Relaxed structures from a DFT study of a free-standing (011) film of 10 cation layers cut from monoclinic (P21/c) ZrO2; bare

They can include metastable forms, forms that only their symmetry keeps from distorting, and reference structures, such as a clean host or a free molecule. Many lattices were held, and may come from another functional. Learned potentials proposed many of the starting structures, and made any amorphous part.

A film (40 O and 20 Zr atoms), relaxed in r2SCAN+rVV10:
60
Lattice="5.1297 0 0 0.84 7.3948 0 0 0 31.1" pbc="T T F"
O 3.462 0.116 6.987
O 0.834 2.814 7.098
O 1.636 6.348 7.268
Zr 2.142 4.349 7.515
Zr 1.791 0.892 7.584
O 4.061 4.823 7.972
O 2.97 2.523 8.28
Zr 5.075 6.559 8.604
O 0.191 1.039 9.059
Zr 4.724 3.055 9.068
O 1.153 4.618 9.212
O 3.333 7.378 9.362
O 3.57 3.797 10.651
O 5.762 6.529 10.816
Zr 1.34 0.645 10.942
O 0.724 2.704 10.964
Zr 1.795 4.678 11.273
O 3.125 1.229 11.818
O 2.921 6.255 11.916
Zr 4.269 2.811 12.462
O 5.345 4.762 12.753
Zr 4.702 6.815 12.768
O 0.294 0.931 12.88
O 2.516 3.715 13.044
O 2.713 0.078 14.363
O 4.921 2.854 14.521
Zr 1.361 4.366 14.635
O 5.847 6.415 14.663
Zr 0.95 0.97 14.931
O 3.13 4.929 15.52
O 2.089 2.558 15.58
Zr 4.269 6.517 16.168
O 4.501 1.072 16.437
Zr 3.858 3.121 16.466
O 5.427 4.633 16.579
O 1.665 0.014 16.736
O 2.702 3.771 18.056
O 4.924 6.557 18.22
Zr 0.516 0.672 18.331
O 5.003 2.725 18.348
Zr 0.949 4.676 18.637
O 2.297 1.231 19.184
O 2.093 6.258 19.281
Zr 3.422 2.808 19.826
O 4.494 4.782 20.135
Zr 3.879 6.841 20.157
O 4.585 0.958 20.284
O 1.648 3.691 20.449
O 1.884 0.108 21.737
O 4.064 2.869 21.888
Zr 5.623 4.431 22.032
O 5.027 6.448 22.041
Zr 0.142 0.927 22.496
O 2.247 4.963 22.821
O 1.157 2.663 23.128
Zr 3.425 6.593 23.515
Zr 3.076 3.137 23.586
O 3.582 1.138 23.831
O 4.383 4.672 24.001
O 1.756 7.372 24.113
